Relaxed structures from a DFT study of interstitial H in amorphous InGaZnO4 of low density (5.53 g/cm³)

They can include metastable forms and reference structures, such as a clean host or a free molecule. Learned potentials proposed many of the starting structures, and made any amorphous part.

A periodic cell (Ga24HIn24O96Zn24, charge -1), relaxed in r2SCAN:
169
Lattice="12.9385 0 0 0 12.9385 0 0 0 12.9385" pbc="T T T"
O 10.397 4.237 0.095
O 4.801 5.021 0.086
O 9.215 11.644 0.069
O 1.003 8.096 0.312
Ga 7.441 11.168 0.425
O 3.981 9.907 0.514
Ga 3.113 0.535 0.588
O 9.681 7.217 0.573
O 5.618 2.107 0.844
O 2.165 5.257 0.844
O 1.289 0.019 0.865
O 7.453 5.011 0.857
Ga 9.421 0.392 0.971
Zn 0.655 1.8 0.979
O 2.751 2.345 1.175
O 12.783 3.459 1.267
O 11.3 0.112 1.41
O 5.563 7.589 1.364
In 12.794 11.436 1.417
Zn 6.158 3.767 1.634
Zn 10.743 8.294 1.59
In 4.031 6.183 1.685
O 1.667 10.216 1.726
O 4.262 12.631 1.688
O 7.745 12.86 1.822
In 10.822 3.518 2.007
O 6.9 10.352 2.012
Ga 0.812 4.809 2.1
In 8.556 6.263 2.119
O 11.861 9.598 2.184
In 1.016 8.208 2.407
In 3.628 10.781 2.429
In 5.889 0.823 2.536
O 12.839 6.361 2.526
O 9.703 1.853 2.561
Ga 6.276 8.763 2.654
O 4.59 4.417 2.824
Ga 3.253 3.071 2.852
O 2.882 7.353 2.913
O 9.255 4.534 3.044
Zn 11.033 0.26 3.335
O 6.859 2.712 3.3
O 10.228 7.239 3.276
O 1.693 3.834 3.431
O 7.42 7.494 3.4
Zn 7.792 11.608 3.386
O 4.26 1.816 3.726
Ga 8.633 2.92 3.74
O 11.85 4.209 3.735
O 4.864 9.443 3.746
O 12.591 11.689 3.718
Ga 11.518 6.037 3.875
Ga 12.071 9.945 4.041
O 0.512 8.773 4.328
O 3.462 11.713 4.314
O 6.25 12.593 4.296
O 9.621 12.418 4.427
Zn 3.795 7.88 4.503
Zn 9.128 8.418 4.456
O 1.544 1.156 4.629
O 8.062 10.085 4.58
Ga 3.28 0.552 4.7
In 0.235 2.876 4.72
In 5.595 3.645 4.754
O 11.794 1.277 4.89
Zn 5.141 10.933 5.107
O 10.725 9.691 5.246
H 1.325 5.812 5.284
Zn 7.006 6.687 5.275
O 7.209 4.783 5.395
O 9.047 2.548 5.485
O 11.815 6.496 5.612
O 5.158 6.963 5.626
Ga 9.257 11.017 5.611
In 0.261 12.639 5.557
O 3.808 3.906 5.724
Zn 0.667 7.435 5.747
O 8.583 7.429 6.032
In 10.097 0.858 6.137
Zn 2.362 5.038 6.152
O 2.688 7.764 6.188
In 6.383 0.401 6.265
O 3.932 0.835 6.419
O 6.177 2.445 6.532
O 12.788 3.817 6.553
O 1.648 11.429 6.66
O 8.374 12.667 6.726
O 11.5 11.918 6.784
O 5.657 11.489 6.895
In 8.143 3.766 6.955
Ga 11.701 5.3 6.976
Ga 4.329 7.473 7.153
O 0.244 8.709 7.207
In 2.196 9.585 7.325
O 4.352 9.293 7.444
In 11.454 9.833 7.373
O 9.192 10.191 7.357
O 0.653 0.876 7.461
In 4.153 2.787 7.45
Ga 8.814 8.323 7.545
O 10.092 4.733 7.662
In 2.587 12.91 7.819
Zn 12.532 2.484 7.88
O 10.889 1.432 8.041
O 2.531 4.396 7.993
O 10.525 8.067 8.246
Zn 8.317 11.613 8.335
O 12.748 5.964 8.374
Ga 5.068 10.602 8.528
O 8.124 2.416 8.64
O 7.446 8.105 8.729
In 12.238 12.668 8.719
O 7.702 5.005 8.88
O 4.533 6.706 8.86
O 3.237 1.596 8.979
Ga 1.073 4.841 9.039
Zn 0.351 7.739 8.959
O 3.537 11.509 9.049
O 5.186 3.72 9.08
O 2.13 8.517 9.137
O 12.273 10.642 9.233
Zn 6.512 6.489 9.341
Ga 9.533 5.036 9.407
O 6.664 11.129 9.399
O 0.222 3.294 9.627
Ga 6.857 3.266 9.678
Zn 3.724 4.846 9.672
In 9.662 1.522 9.784
Ga 3.642 8.047 10.008
O 8.638 12.615 9.982
Ga 10.52 8.165 10.096
O 1.003 12.882 10.107
O 5.039 9.255 10.227
O 2.079 5.796 10.264
O 10.114 3.53 10.441
In 7.405 9.278 10.408
O 11.103 0.151 10.528
O 6.275 1.444 10.489
In 1.679 1.912 10.459
O 9.907 6.451 10.534
O 9.516 9.648 10.541
Ga 6.883 12.606 10.543
Zn 4.42 1.797 10.613
O 12.312 8.303 10.627
Zn 2.654 11.833 10.741
Ga 12.893 10.062 10.893
O 3.172 3.301 11.055
O 6.359 6.933 11.283
Zn 10.083 11.448 11.299
O 7.152 3.938 11.386
O 1.719 10.305 11.427
In 11.954 3.609 11.591
Zn 12.64 0.014 11.737
O 3.26 0.524 11.695
O 3.297 7.759 11.842
O 12.509 5.56 11.87
O 0.147 1.918 11.988
In 1.428 6.451 12.101
O 12.132 11.113 12.246
Zn 8.789 3.528 12.324
Ga 6.445 5.424 12.282
O 6.467 12.361 12.28
Zn 10.722 6.145 12.35
In 5.27 8.58 12.439
O 7.081 9.599 12.365
O 8.826 1.591 12.548
Zn 6.869 1.356 12.607
Zn 3.342 3.766 12.864
Ga 2.313 9.382 12.894

A periodic cell (Ga24HIn24O96Zn24, charge -1), relaxed in HSE06:
169
Lattice="12.9385 0 0 0 12.9385 0 0 0 12.9385" pbc="T T T"
O 10.408 4.217 0.083
O 4.799 5.008 0.104
O 9.202 11.637 0.065
O 1.027 8.074 0.318
Ga 7.44 11.143 0.409
O 3.976 9.89 0.514
Ga 3.103 0.529 0.592
O 9.699 7.196 0.593
O 2.167 5.249 0.85
O 1.281 0.02 0.87
O 5.633 2.097 0.87
O 7.434 5.025 0.879
Ga 9.413 0.372 0.982
Zn 0.67 1.814 0.964
O 2.755 2.338 1.182
O 12.778 3.452 1.297
O 11.28 0.08 1.424
O 5.539 7.586 1.361
In 12.792 11.435 1.412
Zn 10.747 8.292 1.608
Zn 6.164 3.759 1.658
In 4.038 6.163 1.698
O 1.664 10.207 1.718
O 4.261 12.622 1.678
O 7.741 12.855 1.833
In 10.817 3.522 2.002
O 6.925 10.325 1.996
Ga 0.816 4.801 2.108
In 8.562 6.259 2.119
O 11.853 9.618 2.181
In 1.043 8.194 2.404
In 3.615 10.783 2.413
In 5.881 0.815 2.543
O 12.857 6.357 2.536
O 9.72 1.861 2.572
Ga 6.269 8.753 2.639
O 4.588 4.408 2.837
Ga 3.254 3.067 2.858
O 2.892 7.334 2.914
O 9.246 4.526 3.028
Zn 11.044 0.255 3.346
O 6.861 2.702 3.326
O 10.234 7.228 3.283
O 1.691 3.821 3.436
O 7.416 7.485 3.383
Zn 7.781 11.591 3.377
O 4.249 1.804 3.725
Ga 8.641 2.914 3.74
O 11.842 4.212 3.728
O 4.86 9.456 3.72
O 12.606 11.69 3.73
Ga 11.535 6.039 3.876
Ga 12.088 9.947 4.03
O 0.514 8.763 4.304
O 3.451 11.724 4.29
O 6.247 12.59 4.29
Zn 3.797 7.895 4.5
Zn 9.133 8.405 4.461
O 9.636 12.428 4.45
O 1.528 1.159 4.648
O 8.101 10.088 4.564
Ga 3.261 0.555 4.703
In 0.219 2.876 4.712
In 5.605 3.623 4.773
O 11.798 1.277 4.901
Zn 5.118 10.953 5.092
O 10.753 9.693 5.246
H 1.338 5.803 5.292
Zn 7 6.684 5.271
O 7.185 4.78 5.434
O 9.051 2.564 5.489
O 11.829 6.481 5.612
O 5.16 7.003 5.636
Ga 9.296 11.007 5.594
In 0.258 12.637 5.567
O 3.837 3.897 5.746
Zn 0.666 7.45 5.746
O 8.563 7.448 6.041
In 10.091 0.869 6.127
In 6.397 0.392 6.248
Zn 2.38 5.021 6.158
O 2.69 7.792 6.187
O 3.91 0.837 6.419
O 6.173 2.416 6.532
O 12.782 3.806 6.543
O 1.657 11.43 6.662
O 8.372 12.699 6.728
O 11.511 11.911 6.791
O 5.649 11.503 6.884
In 8.152 3.773 6.96
Ga 11.71 5.292 6.977
Ga 4.326 7.504 7.154
O 0.24 8.72 7.209
In 2.184 9.587 7.325
O 9.193 10.208 7.34
In 11.459 9.841 7.377
O 0.651 0.855 7.476
In 4.167 2.771 7.455
Ga 8.808 8.346 7.544
O 4.333 9.316 7.46
O 10.095 4.742 7.665
In 2.587 12.913 7.815
Zn 12.548 2.474 7.873
O 10.895 1.427 8.02
O 2.531 4.391 8.001
O 10.514 8.099 8.247
Zn 8.308 11.628 8.314
O 12.762 5.961 8.365
Ga 5.059 10.632 8.519
O 8.127 2.445 8.645
O 7.46 8.119 8.745
In 12.238 12.664 8.718
O 7.703 5.013 8.887
O 4.532 6.724 8.85
O 3.226 1.599 8.973
Ga 1.078 4.842 9.043
Zn 0.342 7.746 8.961
O 5.186 3.707 9.083
O 2.13 8.521 9.128
O 3.543 11.543 9.056
O 12.272 10.651 9.234
Ga 9.529 5.035 9.407
Zn 6.517 6.508 9.354
O 6.657 11.15 9.39
O 0.228 3.293 9.621
In 9.671 1.526 9.738
Ga 6.857 3.277 9.689
Zn 3.722 4.844 9.659
Ga 3.645 8.062 9.997
O 8.635 12.638 9.96
Ga 10.503 8.178 10.094
O 0.993 12.899 10.116
O 5.044 9.261 10.225
O 2.076 5.787 10.276
O 10.123 3.52 10.429
In 7.385 9.312 10.396
O 11.095 0.16 10.505
O 6.273 1.449 10.5
In 1.676 1.916 10.456
O 9.921 6.451 10.523
O 9.494 9.655 10.537
Ga 6.892 12.624 10.535
Zn 4.41 1.786 10.602
O 12.292 8.322 10.62
Zn 2.639 11.84 10.742
Ga 12.884 10.072 10.893
O 3.162 3.29 11.058
O 6.331 6.911 11.296
Zn 10.076 11.456 11.295
O 7.167 3.948 11.391
O 1.707 10.306 11.43
In 11.954 3.615 11.571
Zn 12.625 0.031 11.724
O 3.255 0.524 11.704
O 3.294 7.768 11.824
O 12.521 5.548 11.878
O 0.142 1.938 11.982
In 1.437 6.432 12.111
O 12.132 11.127 12.242
Zn 8.805 3.496 12.308
Ga 6.44 5.413 12.3
Zn 10.719 6.131 12.341
O 6.482 12.344 12.265
In 5.261 8.564 12.435
O 7.063 9.582 12.351
Zn 6.866 1.327 12.628
O 8.816 1.58 12.585
Zn 3.344 3.757 12.864
Ga 2.315 9.37 12.88

A periodic cell (Ga24HIn24O96Zn24, charge -1), relaxed in r2SCAN:
169
Lattice="12.9385 0 0 0 12.9385 0 0 0 12.9385" pbc="T T T"
O 4.81 4.992 0.037
O 9.174 11.604 0.026
O 10.363 4.298 0.072
O 1.047 8.123 0.284
Ga 7.411 11.136 0.359
O 4.038 9.894 0.478
Ga 3.022 0.539 0.587
O 9.712 7.241 0.573
O 1.214 0.012 0.732
O 5.644 2.115 0.821
O 7.434 5.047 0.844
O 2.21 5.293 0.81
Ga 9.417 0.341 0.945
O 12.783 3.747 1.027
Zn 0.533 1.85 1.16
O 2.701 2.349 1.207
O 11.228 -0.001 1.406
O 5.597 7.553 1.362
In 12.79 11.439 1.404
Zn 6.199 3.763 1.631
In 4.06 6.151 1.638
Zn 10.8 8.286 1.595
O 1.711 10.245 1.68
O 4.223 12.66 1.661
O 7.742 12.865 1.805
In 10.88 3.55 1.962
O 6.9 10.335 1.954
Ga 0.838 4.891 2.068
In 8.586 6.249 2.099
O 11.929 9.582 2.197
In 1.067 8.279 2.394
In 3.673 10.783 2.38
In 5.879 0.821 2.508
O 9.767 1.871 2.532
O 12.902 6.462 2.519
Ga 6.313 8.749 2.629
H 12.844 1.814 2.717
O 4.62 4.414 2.814
Ga 3.252 3.099 2.862
O 2.896 7.321 2.884
O 9.264 4.519 3.009
Zn 11.076 0.342 3.339
O 6.88 2.694 3.293
O 10.266 7.237 3.283
Zn 7.787 11.607 3.349
O 1.744 3.978 3.44
O 7.44 7.48 3.394
O 4.265 1.815 3.707
Ga 8.669 2.897 3.696
O 11.898 4.279 3.665
O 4.871 9.401 3.684
O 12.609 11.734 3.714
Ga 11.604 6.093 3.854
Ga 12.129 9.989 4.048
O 0.621 8.873 4.331
O 3.457 11.687 4.266
O 6.219 12.542 4.257
Zn 3.924 7.714 4.384
Zn 9.145 8.408 4.421
O 9.646 12.449 4.436
In 0.241 2.792 4.509
O 8.126 10.081 4.507
Ga 3.319 0.519 4.677
O 1.612 1.148 4.742
In 5.591 3.581 4.758
O 11.783 1.276 5.005
Zn 5.053 10.83 5.08
O 10.786 9.699 5.249
Zn 6.987 6.705 5.293
O 7.119 4.805 5.445
O 9.074 2.582 5.458
O 12.073 6.479 5.577
Ga 9.294 11.017 5.565
In 0.248 12.664 5.58
O 3.78 3.798 5.728
O 5.151 7.104 5.676
Zn 0.739 7.624 5.785
O 8.618 7.406 5.996
In 6.322 0.296 6.241
In 10.061 0.871 6.176
O 2.481 6.808 6.164
Zn 2.305 4.875 6.279
O 4.045 0.752 6.397
O 0.144 3.888 6.408
O 6.215 2.379 6.517
O 1.638 11.476 6.631
O 8.324 12.662 6.71
O 11.482 11.936 6.846
In 8.145 3.759 6.927
Ga 11.841 5.267 6.922
O 5.616 11.29 6.851
Ga 4.043 7.342 7.115
O 0.279 8.749 7.277
O 3.924 9.18 7.312
O 9.186 10.191 7.31
In 11.463 9.87 7.381
O 0.687 0.912 7.5
In 4.227 2.742 7.473
Ga 8.837 8.32 7.499
O 10.224 4.712 7.604
In 2.606 0.019 7.762
Zn 12.621 2.552 7.776
In 1.964 9.887 7.872
O 10.956 1.499 8.031
O 2.561 4.231 8.12
O 10.552 8.097 8.221
Zn 8.288 11.593 8.305
O 12.83 5.906 8.362
Ga 4.96 10.428 8.423
O 8.188 2.411 8.621
O 7.461 8.085 8.67
In 12.282 12.716 8.738
O 7.78 5.001 8.811
O 4.504 6.636 8.809
O 3.337 1.517 9.001
O 5.269 3.737 9.044
Zn 0.243 7.677 8.992
O 3.359 11.349 8.955
Ga 1.124 4.81 9.13
O 12.6 10.654 9.139
Ga 9.614 5.014 9.348
Zn 6.523 6.456 9.255
O 2.038 8.378 9.297
O 6.579 11.166 9.329
O 0.227 3.268 9.631
Ga 6.912 3.239 9.658
Zn 3.781 4.767 9.712
In 9.722 1.523 9.774
O 8.652 12.608 9.937
Ga 3.647 7.918 9.994
O 5.016 9.201 9.979
Ga 10.454 8.187 10.079
O 1.017 12.918 10.146
O 2.163 5.742 10.334
In 7.343 9.322 10.294
O 10.164 3.535 10.438
O 9.469 9.696 10.446
O 11.134 0.119 10.524
O 6.317 1.45 10.469
In 1.694 1.923 10.473
O 9.875 6.463 10.479
Ga 6.895 12.604 10.497
O 12.232 8.357 10.616
Zn 4.464 1.741 10.671
Zn 2.645 11.868 10.736
Ga 12.914 10.071 10.897
O 3.227 3.248 11.068
O 6.32 6.898 11.214
Zn 10.079 11.454 11.282
O 7.198 3.938 11.351
O 1.746 10.317 11.411
O 3.292 0.498 11.703
In 12.015 3.655 11.673
O 12.489 5.656 11.69
Zn 12.681 0.038 11.799
O 3.371 7.756 11.841
O 0.171 1.942 12.058
In 1.421 6.46 12.102
Zn 8.842 3.495 12.248
Ga 6.456 5.4 12.242
O 12.113 11.1 12.216
O 6.462 12.357 12.235
Zn 10.704 6.176 12.288
O 7.039 9.586 12.265
In 5.301 8.504 12.443
O 8.854 1.56 12.518
Zn 6.897 1.34 12.599
Zn 3.336 3.74 12.878
Ga 2.362 9.397 12.86

A periodic cell (Ga24HIn24O96Zn24, charge -1), relaxed in HSE06:
169
Lattice="12.9385 0 0 0 12.9385 0 0 0 12.9385" pbc="T T T"
O 9.161 11.583 0.022
O 10.365 4.277 0.072
O 4.803 4.974 0.062
O 1.088 8.092 0.282
Ga 7.405 11.105 0.345
O 4.039 9.863 0.491
Ga 3.015 0.532 0.587
O 9.718 7.225 0.592
O 1.21 0.01 0.744
O 2.206 5.282 0.818
Ga 9.406 0.31 0.947
O 5.658 2.097 0.851
O 7.416 5.053 0.872
O 12.78 3.74 1.029
Zn 0.541 1.85 1.167
O 2.708 2.337 1.215
O 5.575 7.534 1.383
In 12.79 11.436 1.401
O 11.207 12.907 1.412
Zn 10.801 8.281 1.612
O 4.221 12.645 1.648
Zn 6.199 3.748 1.652
In 4.058 6.119 1.665
O 1.711 10.23 1.67
O 7.737 12.852 1.813
O 6.918 10.299 1.941
In 10.886 3.542 1.961
Ga 0.831 4.872 2.08
In 8.594 6.239 2.1
O 11.938 9.586 2.191
In 1.093 8.261 2.382
In 3.658 10.782 2.37
In 5.87 0.803 2.515
O 9.781 1.879 2.547
O 12.921 6.46 2.521
Ga 6.306 8.733 2.632
H 12.812 1.819 2.73
O 4.621 4.394 2.833
Ga 3.254 3.083 2.872
O 2.905 7.298 2.89
O 9.275 4.516 3.004
Zn 11.084 0.344 3.338
O 6.896 2.679 3.312
O 10.277 7.226 3.287
Zn 7.776 11.585 3.342
O 1.741 3.952 3.442
O 7.445 7.467 3.384
O 11.921 4.286 3.635
O 4.258 1.795 3.709
Ga 8.686 2.899 3.703
O 4.867 9.411 3.675
O 12.625 11.728 3.717
Ga 11.622 6.093 3.849
Ga 12.159 9.984 4.035
O 3.448 11.696 4.246
O 0.638 8.857 4.308
O 6.218 12.537 4.252
Zn 3.908 7.748 4.4
Zn 9.151 8.387 4.424
In 0.223 2.801 4.539
O 8.174 10.077 4.486
O 9.661 12.451 4.453
Ga 3.296 0.519 4.685
O 1.595 1.156 4.765
In 5.633 3.552 4.768
O 11.779 1.268 5.01
Zn 5.03 10.848 5.078
O 10.826 9.694 5.247
Zn 7 6.691 5.291
O 9.079 2.597 5.468
O 7.122 4.793 5.482
Ga 9.35 10.997 5.54
O 12.079 6.461 5.575
In 0.233 12.665 5.583
O 3.839 3.782 5.729
O 5.173 7.128 5.674
Zn 0.718 7.628 5.784
O 8.61 7.425 6.009
O 2.534 6.911 6.135
In 6.331 0.296 6.223
In 10.051 0.876 6.161
Zn 2.546 5.015 6.28
O 4.021 0.751 6.402
O 12.933 3.829 6.422
O 6.21 2.354 6.522
O 1.632 11.487 6.625
O 8.315 12.71 6.713
O 5.621 11.32 6.842
O 11.488 11.921 6.846
In 8.168 3.768 6.946
Ga 11.814 5.257 6.925
Ga 4.104 7.421 7.12
O 0.288 8.769 7.272
O 3.941 9.243 7.276
O 9.188 10.212 7.289
In 11.474 9.874 7.383
O 0.661 0.889 7.518
In 4.24 2.719 7.472
Ga 8.835 8.348 7.5
O 10.185 4.747 7.622
In 2.581 0.033 7.756
Zn 12.586 2.525 7.794
In 1.98 9.896 7.838
O 10.927 1.465 8.026
O 2.564 4.268 8.076
O 10.546 8.132 8.222
O 12.832 5.918 8.339
Zn 8.286 11.622 8.279
Ga 4.957 10.476 8.412
O 8.182 2.442 8.638
O 7.483 8.1 8.691
In 12.265 12.702 8.741
O 7.76 5.005 8.84
O 4.512 6.67 8.795
O 3.347 11.373 8.94
O 3.304 1.533 8.987
Zn 0.259 7.688 8.988
O 5.247 3.717 9.055
Ga 1.118 4.811 9.091
O 12.575 10.658 9.149
Zn 6.533 6.484 9.283
O 2.064 8.394 9.252
O 6.581 11.197 9.318
Ga 9.59 5.014 9.37
O 0.239 3.274 9.624
Ga 6.899 3.254 9.674
Zn 3.76 4.768 9.698
In 9.717 1.524 9.752
O 5.029 9.228 9.926
O 8.646 12.629 9.924
Ga 3.664 7.954 9.978
Ga 10.448 8.198 10.075
O 1.001 12.928 10.152
O 2.14 5.739 10.318
In 7.325 9.366 10.279
O 10.168 3.525 10.436
O 9.451 9.696 10.448
O 11.119 0.122 10.514
O 6.3 1.454 10.48
In 1.675 1.925 10.477
O 9.885 6.469 10.477
Ga 6.9 12.625 10.49
O 12.227 8.367 10.604
Zn 4.439 1.739 10.651
Zn 2.623 11.872 10.727
Ga 12.91 10.075 10.896
O 3.199 3.244 11.068
O 6.291 6.873 11.24
Zn 10.069 11.454 11.278
O 7.203 3.938 11.367
O 1.742 10.308 11.407
O 3.284 0.494 11.705
In 12.015 3.659 11.678
O 12.493 5.646 11.715
Zn 12.66 0.047 11.792
O 3.387 7.771 11.81
O 0.158 1.95 12.052
In 1.428 6.43 12.103
Zn 8.852 3.458 12.243
O 7.01 9.568 12.245
O 12.12 11.103 12.218
O 6.475 12.336 12.221
Ga 6.447 5.381 12.267
Zn 10.691 6.161 12.289
O 8.841 1.541 12.547
In 5.303 8.468 12.47
Zn 6.889 1.307 12.618
Ga 2.372 9.384 12.846
Zn 3.324 3.732 12.879
